ZrTi5Ga2N2 (Amm2)

This crystal was modelled from Zr3GaN (Cmcm; itself a constructed crystal) by replacing 83.3% of the Zr by V in an ordered pattern, then replacing V by Ti.

Structure relaxed by r2SCAN in a DFT program. Relaxed separately: the hybrid HSE06, PBEsol and the machine-learned potential PET-MAD-S 1.6.

Computing times, on virtual CPUs of a shared AMD EPYC server
Method | k-points | One run
r2SCAN | 12×12×4 | 2.1 min on 1 CPU
PBEsol | 12×12×4 | 1.9 min on 1 CPU
HSE06 | 11×11×4 | 72 s on 12 CPUs
PET-MAD-S 1.6 | n/a | under 1 s on 1 CPU
PBEsol+DMFT (w2dynamics) | 12×12×4 | not given
One run is the wall time to compute the 10-atom cell from scratch, at fixed geometry with those k-points, plus any analysis of its bands, orbitals and charges, which differs between methods. DMFT's k-points and times are for primitive cells, which can have fewer atoms, and one run covers its bands and all the iterations of its loop.

HSE06 tends to make a metal's bands too wide and its moments too large, so a GGA is often nearer to measurement. The density of states is a broadened average over interpolated bands, and can be 20% or more from the value at the Fermi level itself.

Orthorhombic, Amm2 (No. 38), with a = 8.486 Å, b = 3.134 Å, c = 10.636 Å
N 4c (0.260, 0, 0.0013)
Ga 2b (1/2, 0, 0.7488), 2a (0, 0, 0.2420)
Ti 2b (1/2, 0, 0.0439), 4c (0.296, 0, 0.3756), 4c (0.218, 0, 0.6273)
Zr 2a (0, 0, 0.9567)

Property | Method and value
Formation energy (eV/atom) | r2SCAN gives −1.169, HSE06 gives −1.137, PBEsol gives −1.161, PET-MAD-S 1.6 gives −1.165
Volume per atom (Å³) | r2SCAN gives 14.14, HSE06 gives 14.00, PBEsol gives 13.85, PET-MAD-S 1.6 gives 14.07
Bulk modulus (GPa) | PBEsol gives 163, PET-MAD-S 1.6 gives 133
Density of states at E_F (states/eV per atom) | r2SCAN gives 0.55, HSE06 gives 0.40, PBEsol gives 0.61
Shear modulus (GPa) | PBEsol gives 109, PET-MAD-S 1.6 gives 93
Debye temperature from elasticity (K) | PBEsol gives 587, PET-MAD-S 1.6 gives 543
Highest phonon at Γ (cm⁻¹) | r2SCAN gives 577, PBEsol gives 591, PET-MAD-S 1.6 gives 555

It has no band gap in r2SCAN, and the states at the Fermi level are mainly Ti d. It has none in HSE06 either. Dynamical mean-field theory (PBEsol+DMFT in w2dynamics; U = 4.6 eV and J = 0.57 eV on Ti d; a static U of 6 eV on N p) describes the paramagnet at 600 K. Such results depend on U and J, and some true Mott insulators stay metals. The paramagnet is a Fermi liquid. It has a mass enhancement of 1.2 and no large unscreened d moment.

At 0 K, r2SCAN finds no imaginary vibration at the zone centre.